Relaxed crystal structures

SmNiGa2 (Cmmm), relaxed in r2SCAN:
{"group": "Cmmm", "cell": {"a": 4.14, "b": 17.336, "c": 4.107}, "sites": [["Sm", "4i", 0, 0.3581, 0], ["Ni", "4j", 0, 0.0733, 0.5], ["Ga", "2a", 0, 0, 0], ["Ga", "2c", 0.5, 0, 0.5], ["Ga", "4j", 0, 0.2094, 0.5]]}

Sm2NiSb4 (P-4m2), relaxed in r2SCAN:
{"group": "P-4m2", "cell": {"a": 4.341, "c": 9.591}, "sites": [["Sm", "2g", 0, 0.5, 0.2635], ["Ni", "1d", 0, 0, 0.5], ["Sb", "1a", 0, 0, 0], ["Sb", "1b", 0.5, 0.5, 0], ["Sb", "2g", 0, 0.5, 0.6238]]}

SmNiBi2 (P4/nmm), relaxed in r2SCAN:
{"group": "P4/nmm", "origin": 2, "cell": {"a": 4.527, "c": 9.672}, "sites": [["Sm", "2c", 0.25, 0.25, 0.2725], ["Ni", "2b", 0.75, 0.25, 0.5], ["Bi", "2a", 0.75, 0.25, 0], ["Bi", "2c", 0.25, 0.25, 0.6393]]}

Sm2NiBi4 (P-4m2), relaxed in r2SCAN:
{"group": "P-4m2", "cell": {"a": 4.515, "c": 9.58}, "sites": [["Sm", "2g", 0, 0.5, 0.2706], ["Ni", "1d", 0, 0, 0.5], ["Bi", "1a", 0, 0, 0], ["Bi", "1b", 0.5, 0.5, 0], ["Bi", "2g", 0, 0.5, 0.6316]]}

SmNiBi2 (P21/m), relaxed in r2SCAN:
{"group": "P2_1/m", "cell": {"a": 4.594, "b": 4.467, "c": 9.672, "beta": 91.58}, "sites": [["Sm", "2e", 0.2371, 0.25, 0.2291], ["Ni", "2e", 0.8105, 0.25, 1], ["Bi", "2e", 0.2897, 0.25, 0.8632], ["Bi", "2e", 0.7513, 0.25, 0.4981]]}

SmNiBi2 (I4/mmm), relaxed in r2SCAN:
{"group": "I4/mmm", "cell": {"a": 4.535, "c": 19.325}, "sites": [["Sm", "4e", 0, 0, 0.1363], ["Ni", "4d", 0, 0.5, 0.25], ["Bi", "4c", 0, 0.5, 0], ["Bi", "4e", 0, 0, 0.3198]]}

SmNiBi2 (P4/nmm), relaxed in r2SCAN:
{"group": "P4/nmm", "origin": 2, "cell": {"a": 4.437, "c": 12.302}, "sites": [["Sm", "2c", 0.25, 0.25, 0.38], ["Ni", "2a", 0.75, 0.25, 0], ["Bi", "2c", 0.25, 0.25, 0.1033], ["Bi", "2c", 0.25, 0.25, 0.6443]]}
